Relaxed point defects in NbHf4NC4 (Cm)

Each is one defect in a periodic cell, named by the atoms that it adds and removes. Nearby atoms may have rearranged, and its site needn't be the most stable one. Unless it was free, the lattice is the bulk crystal's, which may come from another functional.

Cu in place of one Hf atom (C32CuHf31N8Nb8), relaxed in PBEsol:
80
Lattice="-0.0351 0 10.1956 -5.084 -9.0859 -5.0986 0.0703 -18.1717 -20.3911" pbc="T T T"
Hf -3.951 -25.004 -23.456
Hf -2.937 -22.71 -21.432
C -4.963 -22.711 -20.405
Hf -1.893 -20.421 -19.358
C -3.968 -24.985 -18.362
Hf -3.943 -22.711 -18.376
C -3.959 -20.439 -18.364
Cu -0.694 -18.172 -17.8
N -2.938 -22.718 -16.321
Hf -2.935 -20.397 -16.338
N -3.083 -18.172 -16.249
C -4.986 -24.989 -15.298
Nb -5.033 -22.715 -15.291
C -4.992 -20.445 -15.306
Nb 0.051 -15.945 -15.32
C -1.914 -20.437 -14.318
Hf -1.923 -18.172 -14.329
C -1.914 -15.907 -14.318
C -3.984 -22.717 -13.273
Hf -3.966 -20.437 -13.289
C -3.99 -18.172 -13.263
Hf -3.966 -15.906 -13.289
C -0.919 -18.172 -12.229
Hf -0.903 -15.903 -12.24
C -0.919 -13.629 -12.227
N -2.957 -20.446 -11.229
Hf -2.965 -18.172 -11.249
N -2.957 -15.898 -11.229
Hf -2.972 -13.633 -11.236
Nb -5.042 -20.439 -10.193
C -4.999 -18.172 -10.201
Nb -5.042 -15.904 -10.193
C -4.998 -13.633 -10.209
C -1.954 -18.172 -9.266
Hf -1.928 -15.922 -9.163
C -1.933 -13.633 -9.213
Hf -1.955 -11.355 -9.19
Hf -3.951 -18.172 -8.162
C -3.995 -15.905 -8.168
Hf -3.978 -13.632 -8.18
C -4.003 -11.358 -8.167
C -0.931 -15.893 -7.111
Hf -0.92 -13.627 -7.141
C -0.936 -11.366 -7.125
Hf -0.92 -9.086 -7.14
Hf -2.97 -15.946 -6.143
N -2.973 -13.626 -6.125
Hf -2.985 -11.362 -6.129
N -2.963 -9.086 -6.131
C -5.027 -15.898 -5.11
Nb -5.068 -13.628 -5.095
C -5.021 -11.354 -5.103
Nb -5.076 -9.086 -5.09
Hf -1.959 -13.636 -4.097
C -1.94 -11.361 -4.117
Hf -1.951 -9.086 -4.083
C -1.94 -6.81 -4.117
C -4.019 -13.627 -3.078
Hf -4.021 -11.339 -3.064
C -3.943 -9.086 -3.125
Hf -0.938 -11.357 -2.04
C -0.961 -9.086 -2.023
Hf -0.938 -6.815 -2.04
C -0.954 -4.543 -2.032
N -3.005 -11.354 -1.034
Hf -3.065 -9.086 -1.04
N -3.005 -6.817 -1.034
C -5.034 -9.086 0.037
Nb -0.015 -9.086 -0.008
C -1.983 -9.086 0.993
Hf -1.99 -6.817 1.006
C -1.968 -4.539 0.982
Hf -4.017 -9.086 2.042
C -0.971 -6.806 3.07
Hf -0.955 -4.545 3.055
C -0.966 -2.279 3.085
Hf -3.02 -6.81 4.067
Nb -0.019 -2.226 5.071
Hf -1.994 -4.535 6.098
Hf -0.973 -2.269 8.151

Cu in place of one Nb atom (C32CuHf32N8Nb7), relaxed in PBEsol:
80
Lattice="-0.0351 0 10.1956 -5.084 -9.0859 -5.0986 0.0703 -18.1717 -20.3911" pbc="T T T"
Hf -3.932 -25.008 -23.505
Hf -2.93 -22.716 -21.436
Nb -5.007 -24.995 -20.395
C -4.963 -22.715 -20.406
Hf -1.89 -20.426 -19.394
C -3.966 -24.986 -18.362
Hf -3.945 -22.718 -18.376
C -3.969 -20.448 -18.371
Hf -0.857 -18.172 -17.38
N -2.928 -22.708 -16.331
Hf -2.947 -20.437 -16.345
N -2.932 -18.172 -16.325
C -4.966 -24.881 -15.31
Nb -5.041 -22.691 -15.299
C -4.977 -20.449 -15.31
Nb -5.033 -18.172 -15.292
C -1.904 -20.447 -14.32
Hf -1.915 -18.172 -14.299
C -1.904 -15.897 -14.32
C -3.98 -22.716 -13.271
Hf -3.955 -20.441 -13.281
C -3.967 -18.172 -13.29
Hf -3.955 -15.902 -13.281
C -0.94 -18.172 -12.294
Hf -0.885 -15.921 -12.222
C -0.918 -13.626 -12.232
N -2.946 -20.444 -11.227
Hf -2.946 -18.172 -11.234
N -2.946 -15.9 -11.227
Hf -2.965 -13.628 -11.24
Cu -0.362 -18.172 -10.266
Nb -5.053 -20.441 -10.199
C -5.002 -18.172 -10.212
Nb -5.053 -15.902 -10.199
C -4.998 -13.629 -10.21
C -2.04 -18.172 -9.161
Hf -1.925 -15.918 -9.199
C -1.927 -13.625 -9.218
Hf -1.938 -11.35 -9.181
Hf -4.003 -18.172 -8.184
C -4.004 -15.895 -8.175
Hf -3.98 -13.625 -8.18
C -4.001 -11.357 -8.166
C -0.927 -15.904 -7.142
Hf -0.916 -13.632 -7.143
C -0.921 -11.36 -7.131
Hf -0.889 -9.086 -7.143
N -2.851 -9.086 -6.191
Hf -2.982 -15.907 -6.149
N -2.964 -13.635 -6.135
Hf -2.992 -11.328 -6.136
C -5.013 -15.895 -5.114
Nb -5.076 -13.652 -5.104
C -5.001 -11.463 -5.115
Hf -1.961 -13.629 -4.097
C -1.947 -11.356 -4.122
Hf -1.991 -9.086 -4.108
C -1.947 -6.816 -4.122
C -4.015 -13.628 -3.076
Hf -4.003 -11.336 -3.114
C -3.963 -9.086 -3.008
Hf -0.944 -11.352 -2.045
C -0.949 -9.086 -2.027
Hf -0.944 -6.82 -2.045
C -0.953 -4.545 -2.036
N -2.987 -11.359 -1.027
Hf -3.005 -9.086 -1.023
N -2.987 -6.812 -1.027
Nb -5.077 -11.348 -0.004
C -5.032 -9.086 -0.012
C -1.95 -9.086 0.982
Hf -1.973 -6.822 1.014
C -1.962 -4.547 0.978
Hf -4.016 -9.086 2.049
C -0.956 -6.812 3.064
Hf -0.951 -4.54 3.053
C -0.962 -2.267 3.053
Hf -3.027 -6.843 4.059
Hf -1.996 -4.543 6.099
Hf -0.955 -2.251 8.169

Cu in place of one C atom (C31CuHf32N8Nb8), relaxed in PBEsol:
80
Lattice="-0.0351 0 10.1956 -5.084 -9.0859 -5.0986 0.0703 -18.1717 -20.3911" pbc="T T T"
Hf -3.935 -24.986 -23.469
Hf -2.926 -22.705 -21.439
Nb -5.008 -24.799 -20.395
C -4.975 -22.679 -20.407
Hf -1.912 -20.459 -19.398
C -3.966 -24.979 -18.367
Hf -3.942 -22.705 -18.365
C -3.968 -20.44 -18.376
Hf -0.952 -18.172 -17.474
N -2.943 -22.714 -16.325
Hf -2.936 -20.445 -16.336
N -2.943 -18.172 -16.33
C -4.985 -24.983 -15.311
Nb -5.042 -22.712 -15.296
C -4.984 -20.447 -15.311
Nb -5.029 -18.172 -15.294
C -1.921 -20.454 -14.31
C -1.921 -15.889 -14.31
Hf -2.061 -18.172 -14.232
C -3.989 -22.717 -13.278
Hf -3.976 -20.462 -13.281
C -3.994 -18.172 -13.262
Hf -3.976 -15.882 -13.281
Hf -0.899 -15.9 -12.256
C -0.924 -18.172 -12.236
C -0.916 -13.629 -12.227
N -2.955 -20.44 -11.232
Hf -2.973 -18.172 -11.226
N -2.955 -15.904 -11.232
Hf -2.961 -13.638 -11.243
Nb -5.053 -20.471 -10.2
C -5.002 -18.172 -10.213
Nb -5.053 -15.873 -10.2
C -5.01 -13.665 -10.211
C -1.943 -18.172 -9.229
Hf -1.947 -15.884 -9.203
C -1.931 -13.627 -9.221
Hf -1.957 -11.354 -9.196
Hf -3.997 -18.172 -8.194
C -4.003 -15.904 -8.18
Hf -3.978 -13.638 -8.17
C -4.001 -11.364 -8.172
Hf -0.92 -13.62 -7.164
C -0.937 -15.895 -7.134
C -0.935 -11.355 -7.132
Hf -0.904 -9.086 -7.141
Hf -2.971 -15.898 -6.14
N -2.978 -13.63 -6.13
Hf -2.985 -11.393 -6.137
N -2.962 -9.086 -6.108
C -5.019 -15.896 -5.116
Nb -5.077 -13.631 -5.1
C -5.02 -11.361 -5.116
Nb -5.065 -9.086 -5.101
Hf -1.975 -13.62 -4.09
C -1.948 -11.354 -4.119
Hf -1.956 -9.086 -4.121
C -1.948 -6.818 -4.119
C -4.024 -13.627 -3.082
Hf -4.006 -11.357 -3.078
C -4.018 -9.086 -3.08
Hf -0.93 -11.374 -2.05
C -0.931 -9.086 -2.049
Hf -0.93 -6.798 -2.05
C -0.951 -4.543 -2.032
Hf -2.868 -9.086 -1.118
N -2.974 -11.368 -1.048
N -2.974 -6.803 -1.048
Nb -5.078 -11.544 -0.003
Cu -5.018 -9.086 -0.002
C -1.964 -9.086 0.982
Hf -1.992 -6.818 0.999
C -1.966 -4.545 0.975
Hf -3.937 -9.086 2.177
Hf -0.956 -4.552 3.032
C -0.971 -6.817 3.063
C -0.973 -2.277 3.062
Hf -3.021 -6.778 4.059
Hf -2.01 -4.552 6.106
Hf -0.97 -2.272 8.136

Cu in place of one N atom (C32CuHf32N7Nb8), relaxed in PBEsol:
80
Lattice="-0.0351 0 10.1956 -5.084 -9.0859 -5.0986 0.0703 -18.1717 -20.3911" pbc="T T T"
Hf -3.92 -24.969 -23.483
Hf -2.932 -22.714 -21.438
C -4.966 -22.715 -20.414
Hf -1.906 -20.441 -19.373
C -3.968 -24.988 -18.367
Hf -3.951 -22.727 -18.409
C -3.972 -20.455 -18.383
Hf -0.767 -18.172 -17.396
N -2.937 -22.749 -16.332
Hf -2.944 -20.637 -16.341
Cu -3.012 -18.172 -16.306
C -4.981 -24.989 -15.307
C -4.996 -20.452 -15.306
Nb 0.051 -15.902 -15.298
C -1.907 -20.454 -14.307
C -1.907 -15.89 -14.307
Hf -1.838 -18.172 -14.151
C -3.979 -22.712 -13.27
Hf -3.959 -20.435 -13.3
C -3.989 -18.172 -13.26
Hf -3.959 -15.908 -13.3
C -0.909 -18.172 -12.211
Hf -0.897 -15.882 -12.228
C -0.919 -13.625 -12.228
N -2.952 -20.452 -11.23
Hf -2.967 -18.172 -11.244
N -2.952 -15.892 -11.23
Hf -2.967 -13.63 -11.243
Nb -5.053 -20.47 -10.205
C -5.013 -18.172 -10.238
Nb -5.053 -15.873 -10.205
C -5.001 -13.628 -10.218
Nb 0.033 -13.633 -10.2
C -1.929 -18.172 -9.232
Hf -1.942 -15.903 -9.178
C -1.935 -13.632 -9.224
Hf -1.949 -11.375 -9.191
Hf -4.046 -18.172 -8.338
C -4.007 -15.889 -8.188
Hf -3.986 -13.616 -8.214
C -4.004 -11.355 -8.172
Hf -0.894 -13.613 -7.152
C -0.926 -15.892 -7.135
C -0.939 -11.358 -7.135
Hf -0.923 -9.086 -7.135
Hf -2.979 -15.706 -6.145
N -2.972 -13.595 -6.136
Hf -2.986 -11.36 -6.145
N -2.971 -9.086 -6.13
C -5.031 -15.891 -5.11
C -5.016 -11.354 -5.111
Nb -5.064 -9.086 -5.109
Hf -1.948 -13.616 -4.069
C -1.946 -11.358 -4.125
Hf -1.973 -9.086 -4.105
C -1.946 -6.814 -4.125
C -4.014 -13.632 -3.075
Hf -3.99 -11.375 -3.091
C -4.004 -9.086 -3.082
Hf -0.92 -11.347 -2.043
C -0.961 -9.086 -2.043
Hf -0.92 -6.824 -2.043
C -0.954 -4.546 -2.032
N -2.989 -11.364 -1.035
Hf -3.006 -9.086 -1.045
N -2.989 -6.808 -1.035
C -5.028 -9.086 -0.013
Nb -0.002 -4.539 -0.004
Nb -0.119 -9.086 0.067
C -2.002 -9.086 0.991
Hf -1.984 -6.796 1.005
C -1.97 -4.54 0.971
Hf -4.007 -9.086 2.024
Hf -0.929 -4.558 3.044
C -0.974 -6.814 3.06
C -0.961 -2.28 3.06
Hf -3.021 -6.812 4.051
Nb -0.019 -2.27 5.093
Hf -1.983 -4.555 6.126
Hf -0.967 -2.29 8.163
